Relaxed point defects in VCu3Se4 (I-42m)

Each is one defect in a periodic cell, named by the atoms that it adds and removes. Nearby atoms may have rearranged, and its site needn't be the most stable one. Unless it was free, the lattice is the bulk crystal's, which may come from another functional.

One Se vacancy (Cu18Se23V6, charge +2), relaxed in r2SCAN:
47
Lattice="2.762 -8.286 -5.4382 2.762 8.286 -5.4382 8.286 -2.762 5.4382" pbc="T T T"
V 5.543 -0.005 -10.853
Cu 5.532 -2.858 -8.177
Cu 9.132 -0.798 -7.373
Cu 4.729 3.51 -7.431
Se 4.08 -4.144 -6.759
Se 6.92 -1.434 -6.805
Se 4.037 1.362 -6.741
Cu 6.418 -4.658 -6.319
Cu 10.972 -0.047 -5.551
Cu 5.477 5.449 -5.552
V 2.775 -2.747 -5.445
V 8.322 -2.716 -5.443
Cu 5.543 -0.007 -5.42
V 8.263 2.777 -5.422
Se 12.509 -4.167 -4.171
Se 7.008 -4.058 -4.105
Se 4.086 -1.396 -4.1
Se 9.663 -1.397 -4.075
Se 6.925 1.427 -4.109
Se 4.133 4.062 -4.116
Cu 5.486 -2.768 -2.773
Cu 11.084 -2.824 -2.784
Cu 2.681 0.012 -2.765
Cu 11.088 2.657 -2.779
Cu 8.278 -5.534 -2.721
Cu 8.252 -0.02 -2.73
Cu 5.49 2.736 -2.64
Se 6.821 -6.813 -1.361
Se 4.204 -4.232 -1.414
Se 9.717 -4.194 -1.361
Se 6.813 -1.353 -1.351
Se 1.274 -1.333 -1.352
Se 9.688 1.324 -1.367
Se 9.755 -9.764 -1.33
Se 4.098 1.29 -1.34
Se 6.892 4.172 -1.329
Cu 8.176 -2.867 -0.044
V 5.507 0.022 -0.007
V 11.011 -0.013 0.003
Cu 8.246 2.684 -0.003
Se 9.71 -6.959 1.217
Se 9.627 -1.405 1.237
Se 4.063 -1.323 1.22
Se 6.82 -4.175 1.416
Se 6.849 1.313 1.377
Cu 5.415 -2.657 2.687
Cu 8.328 -0.047 2.705

One Cu vacancy (Cu17Se24V6, charge -1), relaxed in r2SCAN:
47
Lattice="2.762 -8.286 -5.4382 2.762 8.286 -5.4382 8.286 -2.762 5.4382" pbc="T T T"
Cu 8.297 -0.035 -8.155
Cu 5.533 -2.759 -8.119
Cu 5.49 2.75 -8.124
Se 4.085 -4.105 -6.761
Se 6.994 -1.461 -6.756
Se 4.056 1.466 -6.718
Cu 5.516 -5.55 -5.465
V 2.776 -8.264 -5.402
V 8.308 -2.756 -5.434
V 2.772 -2.734 -5.41
Cu 11.042 -0.007 -5.444
Cu 5.52 5.512 -5.446
Se 6.975 1.429 -4.207
Se 4.121 -6.924 -4.062
Se 6.95 -4.137 -4.139
Se 12.49 -4.101 -4.081
Se 4.098 -1.406 -4.127
Se 9.64 -1.4 -4.078
Se 4.116 4.121 -4.081
Cu 5.518 -2.769 -2.774
Cu 8.248 0.036 -2.75
Cu 5.567 2.719 -2.781
Cu 8.273 -5.528 -2.704
Cu 11.08 -2.736 -2.703
Cu 2.74 -0.02 -2.742
Cu 8.272 5.513 -2.705
Se 4.188 -4.18 -1.356
Se 9.722 -4.191 -1.358
Se 6.839 -1.327 -1.365
Se 4.19 1.326 -1.379
Se 9.715 -9.729 -1.33
Se 6.855 -6.871 -1.333
Se 1.32 -1.332 -1.315
Se 9.68 1.358 -1.348
Se 6.867 4.149 -1.336
Cu 8.271 -2.773 -0.051
V 5.544 -5.488 0.006
V 5.536 0.029 -0.003
V 11.031 0.035 0.005
Cu 8.298 2.775 0.028
Se 9.697 -6.883 1.323
Se 4.201 -1.354 1.303
Se 9.68 -1.36 1.302
Se 6.898 -4.146 1.351
Se 6.874 1.354 1.353
Cu 8.294 -5.533 2.715
Cu 8.292 -0.013 2.716

One V vacancy (Cu18Se24V5, charge -3, atomic moments summing to 1.6 μB), loosely relaxed in r2SCAN:
47
Lattice="2.762 -8.286 -5.4382 2.762 8.286 -5.4382 8.286 -2.762 5.4382" pbc="T T T"
Cu 5.414 -2.741 -8.187
Se 6.957 -1.431 -6.834
Se 4.081 1.426 -6.816
Se 4.036 -4.071 -6.733
Cu 5.576 0.05 -5.499
Cu 5.442 -5.581 -5.384
V 2.764 -2.684 -5.381
V 8.263 -2.738 -5.443
V 2.788 2.769 -5.424
Se 4.044 -7.023 -4.213
Se 12.491 -4.096 -4.154
Se 6.937 -4.141 -4.138
Se 4.197 -1.355 -4.099
Se 9.647 -1.426 -4.112
Se 6.951 1.429 -4.078
Se 4.119 4.14 -4.095
Cu 5.499 -8.202 -2.831
Cu 2.875 -5.592 -2.792
Cu 11.073 -2.883 -2.773
Cu 8.214 -5.538 -2.667
Cu 5.555 -2.797 -2.714
Cu 2.72 -0.134 -2.679
Cu 8.326 0.006 -2.711
Cu 5.497 2.76 -2.683
Se 9.784 -9.803 -1.3
Se 6.839 -6.917 -1.278
Se 4.189 -4.207 -1.329
Se 9.667 -4.179 -1.319
Se 1.276 -1.313 -1.319
Se 6.884 -1.346 -1.336
Se 4.171 1.301 -1.319
Se 9.735 1.36 -1.321
Se 6.862 4.202 -1.321
Cu 8.382 -8.378 -0.1
Cu 2.699 -2.708 -0.133
V 5.547 -5.507 0.032
V 5.548 0.011 0.02
Cu 8.309 -2.719 0.056
Cu 8.304 2.811 0.093
Se 9.741 -6.909 1.303
Se 4.17 -1.368 1.276
Se 6.877 -4.16 1.355
Se 9.745 -1.316 1.383
Se 6.851 1.372 1.37
Cu 8.386 -5.513 2.715
Cu 5.541 -2.67 2.76
Cu 8.172 -0.031 2.787

One V vacancy (Cu18Se24V5, charge -1, atomic moments summing to 1.9 μB), loosely relaxed in r2SCAN:
47
Lattice="2.762 -8.286 -5.4382 2.762 8.286 -5.4382 8.286 -2.762 5.4382" pbc="T T T"
Cu 5.431 -2.766 -8.18
Se 4.038 -4.108 -6.761
Se 6.955 -1.409 -6.833
Se 4.059 1.43 -6.813
Cu 5.546 0.041 -5.514
Cu 5.436 -5.581 -5.404
V 2.772 -2.696 -5.39
V 8.258 -2.724 -5.426
V 2.782 2.769 -5.418
Se 4.029 -7.043 -4.273
Se 6.926 -4.167 -4.153
Se 12.508 -4.083 -4.121
Se 4.212 -1.38 -4.099
Se 9.627 -1.421 -4.07
Se 6.93 1.421 -4.117
Se 4.126 4.153 -4.109
Cu 5.486 -8.117 -2.812
Cu 2.918 -5.664 -2.786
Cu 11.061 -2.906 -2.759
Cu 8.217 -5.545 -2.673
Cu 5.586 -2.811 -2.717
Cu 2.759 -0.127 -2.673
Cu 8.286 0.041 -2.711
Cu 5.544 2.799 -2.703
Se 4.17 -4.197 -1.354
Se 1.283 -1.357 -1.401
Se 6.881 -6.929 -1.266
Se 9.646 -4.181 -1.3
Se 6.889 -1.357 -1.323
Se 4.198 1.33 -1.343
Se 9.705 1.357 -1.287
Se 6.883 4.237 -1.322
Se 9.812 -9.813 -1.24
Cu 2.686 -2.696 -0.153
Cu 8.378 -8.413 -0.053
V 5.55 -5.493 0.033
V 5.562 0.014 0.012
Cu 8.305 -2.74 0.072
Cu 8.288 2.873 0.112
Se 9.754 -6.949 1.324
Se 4.121 -1.328 1.278
Se 6.853 -4.126 1.398
Se 9.759 -1.329 1.378
Se 6.879 1.382 1.375
Cu 8.348 -5.587 2.681
Cu 5.533 -2.572 2.768
Cu 8.169 -0.073 2.763

One V vacancy (Cu18Se24V5, charge -2, atomic moments summing to 2.5 μB), loosely relaxed in r2SCAN:
47
Lattice="2.762 -8.286 -5.4382 2.762 8.286 -5.4382 8.286 -2.762 5.4382" pbc="T T T"
Cu 5.408 -2.74 -8.173
Se 4.056 -4.122 -6.756
Se 6.954 -1.411 -6.837
Se 4.086 1.417 -6.81
Cu 5.564 0.04 -5.492
Cu 5.446 -5.594 -5.398
V 8.25 -2.755 -5.43
V 2.774 -2.664 -5.395
V 2.784 2.774 -5.423
Se 4.022 -7.032 -4.247
Se 12.542 -4.07 -4.15
Se 6.918 -4.183 -4.127
Se 4.218 -1.352 -4.067
Se 9.647 -1.435 -4.098
Se 6.944 1.407 -4.08
Se 4.117 4.159 -4.085
Cu 5.479 -8.178 -2.835
Cu 2.885 -5.624 -2.806
Cu 11.08 -2.893 -2.762
Cu 8.238 -5.55 -2.674
Cu 5.565 -2.808 -2.709
Cu 2.726 -0.132 -2.671
Cu 8.325 -0.001 -2.706
Cu 5.51 2.778 -2.695
Se 4.151 -4.197 -1.356
Se 9.807 -9.787 -1.262
Se 6.854 -6.949 -1.302
Se 9.637 -4.149 -1.328
Se 6.892 -1.364 -1.331
Se 1.254 -1.315 -1.316
Se 4.165 1.321 -1.345
Se 9.729 1.374 -1.329
Se 6.873 4.199 -1.327
Cu 8.366 -8.396 -0.072
Cu 2.679 -2.703 -0.135
V 5.536 -5.503 0.022
V 5.55 0.01 0.004
Cu 8.304 -2.725 0.072
Cu 8.329 2.853 0.088
Se 9.732 -6.934 1.316
Se 4.139 -1.374 1.292
Se 6.863 -4.133 1.383
Se 9.746 -1.326 1.385
Se 6.889 1.391 1.353
Cu 8.389 -5.507 2.698
Cu 5.548 -2.619 2.782
Cu 8.172 -0.039 2.769

One V vacancy (Cu18Se24V5, charge -4, atomic moments summing to 0.8 μB), relaxed in r2SCAN:
47
Lattice="2.762 -8.286 -5.4382 2.762 8.286 -5.4382 8.286 -2.762 5.4382" pbc="T T T"
Cu 5.41 -2.769 -8.169
Se 6.949 -1.427 -6.842
Se 4.067 1.428 -6.808
Se 4.016 -4.095 -6.724
Cu 5.563 0.046 -5.501
Cu 5.444 -5.587 -5.379
V 2.766 -2.688 -5.386
V 8.257 -2.73 -5.445
V 2.777 2.767 -5.409
Se 4.061 -7.033 -4.186
Se 6.941 -4.145 -4.142
Se 12.488 -4.112 -4.122
Se 4.195 -1.364 -4.097
Se 9.635 -1.407 -4.119
Se 6.933 1.436 -4.089
Se 4.125 4.149 -4.114
Cu 5.528 -8.219 -2.832
Cu 2.874 -5.606 -2.776
Cu 11.06 -2.864 -2.791
Cu 8.231 -5.539 -2.67
Cu 5.568 -2.79 -2.721
Cu 2.713 -0.156 -2.673
Cu 8.31 0.023 -2.721
Cu 5.498 2.78 -2.691
Se 6.828 -6.902 -1.285
Se 4.202 -4.201 -1.334
Se 9.673 -4.173 -1.328
Se 1.266 -1.349 -1.329
Se 6.885 -1.334 -1.342
Se 4.154 1.314 -1.346
Se 9.729 1.353 -1.318
Se 6.859 4.207 -1.311
Se 9.793 -9.824 -1.242
Cu 8.373 -8.359 -0.113
Cu 2.745 -2.68 -0.14
V 5.544 -5.498 0.037
Cu 8.321 -2.703 0.035
V 5.545 0.035 -0.001
Cu 8.307 2.813 0.097
Se 9.744 -6.922 1.296
Se 6.882 -4.135 1.344
Se 4.217 -1.363 1.28
Se 9.738 -1.319 1.398
Se 6.854 1.363 1.364
Cu 8.362 -5.528 2.684
Cu 5.572 -2.666 2.793
Cu 8.141 -0.067 2.803

One interstitial Cu atom (Cu19Se24V6, charge +1), relaxed in r2SCAN:
49
Lattice="2.762 -8.286 -5.4382 2.762 8.286 -5.4382 8.286 -2.762 5.4382" pbc="T T T"
V 5.52 0.012 -10.842
Cu 8.284 -0.025 -8.18
Cu 5.508 -2.766 -8.147
Cu 5.508 2.743 -8.146
Se 4.063 -4.088 -6.781
Se 6.955 -1.444 -6.79
Se 4.097 1.415 -6.749
Cu 11.035 -0.052 -5.476
Cu 5.575 0.011 -5.453
Cu 5.472 -5.508 -5.445
V 2.776 -2.738 -5.414
V 8.315 -2.729 -5.435
V 2.803 2.785 -5.416
Se 6.991 -4.148 -4.161
Se 4.114 -6.934 -4.082
Se 12.453 -4.13 -4.121
Se 4.139 -1.374 -4.105
Se 9.638 -1.397 -4.068
Se 6.965 1.428 -4.108
Se 4.126 4.127 -4.075
Cu 5.457 -2.9 -2.868
Cu 11.064 -2.766 -2.73
Cu 8.278 0.009 -2.685
Cu 5.533 2.754 -2.724
Cu 8.265 5.525 -2.697
Cu 8.193 -5.433 -2.565
Cu 2.827 -0.123 -2.575
Se 9.733 -9.73 -1.357
Se 6.758 -1.369 -1.396
Se 9.802 1.382 -1.4
Se 6.826 -6.893 -1.313
Se 4.181 -4.206 -1.349
Se 9.732 -4.161 -1.311
Se 1.29 -1.373 -1.301
Se 4.177 1.361 -1.322
Se 6.854 4.182 -1.33
V 5.538 -5.497 0.012
Cu 2.761 -2.782 -0.019
Cu 8.286 -2.681 -0.03
V 5.497 0.022 0.019
Cu 8.291 0.001 -0.014
Cu 8.28 2.72 -0.03
Se 9.717 -6.921 1.28
Se 6.866 -4.105 1.311
Se 4.178 -1.365 1.31
Se 9.798 -1.397 1.38
Se 6.806 1.408 1.397
Cu 8.388 -5.425 2.532
Cu 8.29 -0.014 2.671

One interstitial V atom (Cu18Se24V7, charge +3), loosely relaxed in r2SCAN:
49
Lattice="2.762 -8.286 -5.4382 2.762 8.286 -5.4382 8.286 -2.762 5.4382" pbc="T T T"
Cu 5.555 -2.722 -8.181
Cu 5.461 2.758 -8.114
Se 6.962 -1.393 -6.77
Se 4.125 -4.011 -6.746
Se 4.034 1.455 -6.695
V 2.768 -8.244 -5.422
V 2.763 -2.747 -5.368
V 8.313 -2.712 -5.436
Cu 5.506 0.004 -5.435
Cu 5.535 5.491 -5.408
Cu 5.444 -5.397 -5.334
Se 6.964 1.456 -4.162
Se 4.074 -6.903 -4.058
Se 12.479 -4.097 -4.141
Se 6.987 -4.05 -4.104
Se 4.084 -1.353 -4.059
Se 9.658 -1.393 -4.075
Se 4.114 4.096 -4.055
Cu 8.295 -5.526 -2.771
Cu 11.125 -2.728 -2.752
Cu 8.278 0.036 -2.758
Cu 5.538 -8.27 -2.724
Cu 5.494 -2.771 -2.74
Cu 2.677 -0.026 -2.655
Cu 5.454 2.598 -2.687
Cu 11.039 2.795 -2.693
Cu 8.105 5.491 -2.643
Se 9.624 -9.685 -1.398
Se 6.864 -6.816 -1.369
Se 9.802 -4.238 -1.43
Se 4.178 -4.173 -1.342
Se 1.3 -1.363 -1.259
Se 6.935 -1.418 -1.32
Se 9.692 1.336 -1.34
Se 3.971 1.423 -1.291
Se 6.786 4.097 -1.327
V 5.535 0.078 -0.184
Cu 8.433 -2.941 -0.055
Cu 8.233 -8.228 -0.012
V 5.54 -5.468 -0.025
V 10.998 0.056 0.044
Cu 8.299 2.764 -0.01
V 6.888 -1.362 1.319
Se 4.233 -1.28 1.257
Se 6.881 1.282 1.312
Se 9.664 -6.867 1.355
Se 6.874 -4.066 1.391
Se 9.582 -1.385 1.365
Cu 8.344 0.081 2.865

One interstitial V atom (Cu18Se24V7, charge +1, atomic moments summing to 3.7 μB), loosely relaxed in r2SCAN:
49
Lattice="2.762 -8.286 -5.4382 2.762 8.286 -5.4382 8.286 -2.762 5.4382" pbc="T T T"
Cu 8.261 -0.013 -8.176
Cu 5.528 -2.759 -8.13
Se 4.109 -4.085 -6.759
Se 6.963 -1.436 -6.752
Se 4.212 1.363 -6.822
Cu 11.035 -0.049 -5.461
V 2.933 2.798 -5.461
Cu 5.501 5.477 -5.49
Cu 5.513 -5.513 -5.43
V 2.782 -2.761 -5.401
V 8.307 -2.736 -5.411
Cu 5.568 0 -5.428
Se 4.109 -6.936 -4.112
Se 6.979 -4.144 -4.117
Se 12.499 -4.121 -4.1
Se 4.13 -1.379 -4.095
Se 9.667 -1.424 -4.052
Se 6.959 1.443 -4.119
Se 4.192 4.167 -4.017
Cu 5.478 -2.852 -2.828
Cu 8.294 0.02 -2.763
Cu 2.776 -5.508 -2.731
Cu 11.099 -2.771 -2.712
Cu 5.54 2.734 -2.707
Cu 8.225 5.513 -2.723
Cu 8.225 -5.43 -2.585
Cu 2.753 -0.13 -2.642
Se 9.676 -9.735 -1.382
Se 4.209 -4.197 -1.353
Se 6.856 -1.36 -1.377
Se 4.062 1.391 -1.421
Se 9.708 1.408 -1.392
Se 6.866 -6.912 -1.347
Se 9.752 -4.158 -1.315
Se 1.272 -1.392 -1.316
Se 6.839 4.173 -1.312
V 11.032 -11.018 0.006
V 5.555 -5.53 -0.018
Cu 8.288 -2.762 -0.008
V 5.356 0.024 0.013
V 8.285 0.018 -0.012
Cu 8.293 2.802 0.014
Se 9.695 -6.92 1.295
Se 6.839 -4.129 1.321
Se 4.07 -1.424 1.348
Se 9.71 -1.354 1.35
Se 6.876 1.4 1.391
Cu 8.359 -5.442 2.549
Cu 8.291 0.014 2.768

One interstitial V atom (Cu18Se24V7, charge +2, atomic moments summing to 2.9 μB), loosely relaxed in r2SCAN:
49
Lattice="2.762 -8.286 -5.4382 2.762 8.286 -5.4382 8.286 -2.762 5.4382" pbc="T T T"
Cu 8.269 -0.005 -8.172
Cu 5.526 -2.755 -8.125
Se 4.095 -4.072 -6.763
Se 6.978 -1.447 -6.762
Se 4.204 1.343 -6.797
Cu 11.04 -0.054 -5.458
V 2.942 2.792 -5.47
Cu 5.497 5.467 -5.487
Cu 5.487 -5.495 -5.426
V 2.771 -2.741 -5.413
V 8.318 -2.739 -5.418
V 13.796 -2.744 -5.425
Cu 5.584 -0.037 -5.423
Se 4.108 -6.943 -4.112
Se 6.978 -4.136 -4.133
Se 12.494 -4.124 -4.097
Se 4.136 -1.386 -4.082
Se 9.67 -1.428 -4.056
Se 6.952 1.449 -4.13
Se 4.157 4.154 -4.023
Cu 5.488 -2.86 -2.811
Cu 8.297 0.03 -2.781
Cu 2.766 -5.523 -2.728
Cu 11.09 -2.787 -2.71
Cu 5.541 2.744 -2.71
Cu 8.222 5.533 -2.725
Cu 8.206 -5.433 -2.6
Cu 2.777 -0.122 -2.616
Se 9.691 -9.74 -1.372
Se 4.197 -4.206 -1.353
Se 6.851 -1.338 -1.386
Se 4.072 1.419 -1.393
Se 9.717 1.397 -1.394
Se 6.865 -6.907 -1.33
Se 9.727 -4.16 -1.32
Se 1.277 -1.395 -1.314
Se 6.85 4.173 -1.318
V 5.556 -5.516 -0.013
Cu 8.28 -2.753 -0.009
V 5.348 0.033 0.007
V 8.289 0.015 -0.015
Cu 8.296 2.795 0.013
Se 9.706 -6.915 1.289
Se 6.839 -4.119 1.327
Se 4.078 -1.414 1.332
Se 9.729 -1.351 1.346
Se 6.872 1.388 1.39
Cu 8.364 -5.441 2.541
Cu 8.296 0.004 2.771

Se in place of one Cu atom (Cu17Se25V6, charge +3), loosely relaxed in r2SCAN:
48
Lattice="2.762 -8.286 -5.4382 2.762 8.286 -5.4382 8.286 -2.762 5.4382" pbc="T T T"
Se 5.42 1.929 -8.853
Cu 5.456 -2.66 -8.213
Cu 8.429 -0.159 -8.055
Se 4.099 -4.069 -6.783
Se 6.881 -1.393 -6.779
Se 3.84 1.231 -6.556
Cu 5.771 -5.276 -5.627
V 8.299 -2.674 -5.453
V 2.792 -2.731 -5.422
Cu 5.421 -0.095 -5.352
V 8.26 2.835 -5.377
Cu 5.469 5.526 -5.441
V 13.728 -2.584 -5.313
Se 4.678 -7.027 -4.379
Se 12.39 -4.09 -4.17
Se 6.905 1.39 -4.162
Se 6.998 -3.981 -4.058
Se 9.665 -1.362 -4.106
Se 4.075 4.147 -4.067
Se 4.093 -1.495 -3.954
Cu 8.295 0.047 -2.759
Cu 5.565 2.799 -2.774
Cu 8.273 5.438 -2.767
Cu 8.274 -5.506 -2.728
Cu 10.934 -2.85 -2.715
Cu 2.742 0.008 -2.676
Cu 5.543 -2.807 -2.515
Se 9.638 -9.722 -1.359
Se 4.26 1.344 -1.386
Se 9.727 1.354 -1.361
Se 6.802 -6.778 -1.346
Se 4.133 -4.209 -1.255
Se 6.918 -1.28 -1.305
Se 6.838 4.201 -1.31
Se 9.631 -4.213 -1.249
Se 1.305 -1.238 -1.201
Cu 8.214 -8.211 -0.097
V 5.568 0.037 0.023
Cu 8.268 2.73 -0.047
Cu 8.294 -2.716 0.058
V 10.983 0.044 0.077
Se 9.638 -6.82 1.235
Se 4.229 -1.388 1.27
Se 6.959 -4.197 1.385
Se 9.676 -1.324 1.421
Se 6.882 1.39 1.364
Cu 8.408 -5.482 2.826
Cu 8.25 0.024 2.789

Se in place of one Cu atom (Cu17Se25V6, charge +1), loosely relaxed in r2SCAN:
48
Lattice="2.762 -8.286 -5.4382 2.762 8.286 -5.4382 8.286 -2.762 5.4382" pbc="T T T"
Cu 5.566 -2.877 -8.269
Cu 5.443 2.761 -8.207
Se 7.136 -1.633 -6.936
Se 3.849 1.586 -6.922
Se 4.098 -4.118 -6.845
V 2.891 -2.587 -5.581
Se 4.66 -0.834 -5.563
Cu 5.546 -5.437 -5.455
V 2.789 -8.204 -5.387
V 8.401 -2.782 -5.431
Se 9.65 -1.265 -4.204
Se 7.004 1.443 -4.173
Se 4.162 -6.86 -4.077
Se 12.537 -4.07 -4.074
Se 6.929 -4.028 -4.127
Se 4.22 4.05 -4.135
Se 3.879 -1.614 -3.553
Cu 10.932 -2.745 -2.889
Cu 5.539 -8.277 -2.743
Cu 8.194 -5.511 -2.744
Cu 8.297 0.05 -2.744
Cu 5.604 2.713 -2.723
Cu 8.328 5.494 -2.687
Cu 5.645 -2.853 -2.506
Cu 2.621 0.101 -2.445
Se 9.666 -4.159 -1.443
Se 9.695 1.422 -1.362
Se 9.726 -9.699 -1.332
Se 6.854 -6.865 -1.334
Se 4.128 -4.244 -1.325
Se 6.916 -1.271 -1.299
Se 4.23 1.381 -1.29
Se 6.936 4.128 -1.327
Se 1.269 -1.402 -1.221
Cu 8.395 -8.16 -0.044
V 5.559 -5.486 0.025
Cu 2.836 -2.737 0.029
Cu 8.35 -2.735 -0.024
V 10.987 0.097 0.026
V 5.552 0.034 0.051
Cu 8.332 2.787 0.073
Se 9.796 -6.76 1.256
Se 6.929 -4.124 1.323
Se 9.77 -1.397 1.342
Se 4.233 -1.358 1.373
Se 6.873 1.379 1.386
Cu 8.319 -5.519 2.654
Cu 8.289 -0.055 2.658

Se in place of one V atom (Cu18Se25V5, charge -1), relaxed in r2SCAN:
48
Lattice="2.762 -8.286 -5.4382 2.762 8.286 -5.4382 8.286 -2.762 5.4382" pbc="T T T"
Cu 5.481 -2.784 -8.119
Cu 8.331 -0.036 -8.144
Cu 5.54 2.755 -8.125
Se 6.936 -1.433 -6.799
Se 4.092 1.437 -6.765
Se 4.072 -4.142 -6.748
Cu 5.553 0.02 -5.46
Cu 5.544 -5.517 -5.423
V 2.787 -2.741 -5.419
V 8.283 -2.726 -5.432
V 2.778 2.802 -5.43
V 8.275 2.776 -5.424
Se 6.968 -4.099 -4.104
Se 4.152 -1.392 -4.112
Se 9.639 -1.403 -4.085
Se 6.945 1.412 -4.097
Se 4.112 4.144 -4.08
Se 12.309 -4.235 -3.963
Se 4.263 -6.826 -3.946
Cu 2.76 0.003 -2.761
Cu 8.256 -5.52 -2.682
Cu 5.542 -2.758 -2.727
Cu 11.015 -2.761 -2.674
Cu 8.277 -0.007 -2.707
Cu 5.527 2.761 -2.727
Cu 8.241 5.508 -2.748
Se 9.583 -9.596 -1.502
Se 1.422 -1.471 -1.52
Se 4.17 1.336 -1.367
Se 6.86 -6.871 -1.289
Se 4.198 -4.162 -1.323
Se 9.689 -4.2 -1.305
Se 6.859 -1.34 -1.325
Se 9.702 1.346 -1.342
Se 6.837 4.199 -1.329
Cu 8.301 -8.296 -0.006
Cu 2.725 -2.758 -0.036
Cu 8.277 -2.755 0.012
V 5.52 0.033 -0.008
Cu 8.252 2.758 -0.013
Se 11.033 5.5 -0.005
Se 9.754 -6.907 1.303
Se 6.867 -4.166 1.336
Se 4.167 -1.348 1.27
Se 9.721 -1.332 1.303
Se 6.839 1.366 1.348
Cu 8.273 -5.586 2.638
Cu 8.292 -0.003 2.673

Cu in place of one Se atom (Cu19Se23V6, charge +1), loosely relaxed in r2SCAN:
48
Lattice="2.762 -8.286 -5.4382 2.762 8.286 -5.4382 8.286 -2.762 5.4382" pbc="T T T"
Cu 5.489 -2.842 -8.089
Se 6.969 -1.322 -6.937
Se 4.219 1.451 -6.896
Se 4.08 -4.24 -6.701
V 8.233 -2.671 -5.494
Cu 5.565 0.004 -5.478
V 2.845 2.754 -5.507
V 2.786 -2.804 -5.418
Cu 11.117 -0.105 -5.357
V 8.293 2.795 -5.375
Cu 5.413 5.569 -5.377
V 2.902 -8.13 -5.275
Cu 4.957 -6.033 -5.108
Se 6.909 -4.142 -4.255
Se 12.569 -4.054 -4.11
Se 4.154 -1.428 -4.123
Se 9.577 -1.417 -4.067
Se 6.93 1.444 -4.07
Se 4.109 4.053 -4.052
Cu 4.883 -7.941 -3.346
Cu 3.141 -6.063 -3.27
Cu 2.745 -0.019 -2.802
Cu 5.54 -5.584 -2.738
Cu 8.223 -5.532 -2.746
Cu 5.528 -2.84 -2.732
Cu 11.06 -2.768 -2.704
Cu 8.266 0.025 -2.651
Cu 5.505 2.727 -2.552
Se 9.736 -4.26 -1.351
Se 9.801 -9.732 -1.284
Se 4.125 -4.229 -1.32
Se 6.783 -1.332 -1.304
Se 1.314 -1.23 -1.271
Se 4.02 1.338 -1.267
Se 9.764 1.376 -1.343
Se 6.877 4.255 -1.311
Se 6.864 -6.89 -1.234
Cu 8.258 -2.815 -0.063
V 5.466 0.053 0.015
Cu 8.329 2.816 0
Se 9.734 -1.361 1.201
Se 6.882 1.374 1.329
Se 9.831 -7 1.38
Se 6.879 -4.13 1.412
Se 4.039 -1.213 1.356
Cu 8.304 -0.06 2.642
Cu 8.408 -5.54 2.686
Cu 5.464 -2.631 2.689

Cu in place of one V atom (Cu19Se24V5, charge -2, atomic moments summing to 1.8 μB), loosely relaxed in r2SCAN:
48
Lattice="2.762 -8.286 -5.4382 2.762 8.286 -5.4382 8.286 -2.762 5.4382" pbc="T T T"
Cu 5.539 -0.015 -10.823
Cu 5.467 -2.784 -8.168
Se 6.952 -1.407 -6.867
Se 4.038 -4.104 -6.768
Se 4.083 1.421 -6.824
Cu 5.477 -5.513 -5.458
Cu 5.55 0.02 -5.521
V 8.265 -2.73 -5.432
V 2.769 -2.644 -5.415
V 2.783 2.77 -5.431
Se 4.133 -6.887 -4.121
Se 6.934 -4.152 -4.12
Se 12.433 -4.176 -4.098
Se 9.65 -1.385 -4.099
Se 4.195 -1.342 -4.081
Se 6.934 1.387 -4.115
Se 4.133 4.143 -4.108
Cu 5.539 -8.234 -2.815
Cu 11.045 -2.83 -2.765
Cu 2.811 -5.524 -2.738
Cu 8.237 -5.527 -2.663
Cu 5.56 -2.771 -2.736
Cu 2.726 -0.089 -2.68
Cu 8.274 -0.009 -2.706
Cu 5.519 2.744 -2.738
Cu 11.06 2.717 -2.739
Cu 8.271 5.557 -2.642
Se 4.199 -4.174 -1.353
Se 1.313 -1.411 -1.37
Se 4.157 1.334 -1.351
Se 9.708 -9.705 -1.339
Se 6.852 -6.916 -1.303
Se 9.633 -4.133 -1.329
Se 6.881 -1.368 -1.324
Se 9.69 1.339 -1.323
Se 6.843 4.16 -1.329
Cu 2.744 -2.731 -0.086
Cu 8.353 -8.314 -0.038
V 5.537 -5.504 0.029
V 5.536 0.006 0.005
Cu 8.268 2.783 0.021
Cu 8.292 -2.719 0.079
Se 9.734 -6.891 1.308
Se 4.164 -1.4 1.313
Se 6.872 -4.142 1.392
Se 9.745 -1.325 1.378
Se 6.854 1.379 1.367
Cu 8.223 -0.019 2.738

Cu in place of one V atom (Cu19Se24V5, charge -3, atomic moments summing to 0.8 μB), relaxed in r2SCAN:
48
Lattice="2.762 -8.286 -5.4382 2.762 8.286 -5.4382 8.286 -2.762 5.4382" pbc="T T T"
Cu 5.528 -0.019 -10.857
Cu 5.448 -2.766 -8.196
Se 6.949 -1.428 -6.866
Se 4.04 -4.077 -6.755
Se 4.076 1.431 -6.827
Cu 5.484 -5.511 -5.451
V 8.262 -2.717 -5.453
Cu 5.544 0.021 -5.524
V 2.77 -2.674 -5.417
V 2.781 2.757 -5.418
Se 4.164 -6.913 -4.127
Se 12.402 -4.169 -4.128
Se 6.959 -4.126 -4.135
Se 4.168 -1.353 -4.105
Se 9.636 -1.408 -4.105
Se 6.943 1.403 -4.123
Se 4.125 4.135 -4.116
Cu 5.554 -8.25 -2.805
Cu 2.811 -5.557 -2.779
Cu 5.557 -2.763 -2.753
Cu 11.042 -2.836 -2.759
Cu 8.239 -5.523 -2.666
Cu 2.743 -0.081 -2.659
Cu 8.28 -0.006 -2.71
Cu 5.52 2.749 -2.735
Cu 11.067 2.733 -2.712
Cu 8.26 5.562 -2.658
Se 4.215 -4.203 -1.363
Se 9.662 -9.694 -1.326
Se 6.84 -6.881 -1.286
Se 9.647 -4.149 -1.307
Se 1.347 -1.414 -1.345
Se 6.88 -1.366 -1.329
Se 4.176 1.33 -1.338
Se 9.703 1.323 -1.311
Se 6.828 4.182 -1.32
Cu 2.776 -2.754 -0.086
Cu 8.325 -8.288 -0.013
V 5.537 -5.493 0.026
V 5.546 0.018 -0.003
Cu 8.244 2.753 0.029
Cu 8.289 -2.714 0.099
Se 9.747 -6.857 1.304
Se 4.2 -1.359 1.275
Se 6.858 -4.161 1.396
Se 9.744 -1.321 1.4
Se 6.835 1.349 1.375
Cu 8.225 -0.025 2.772
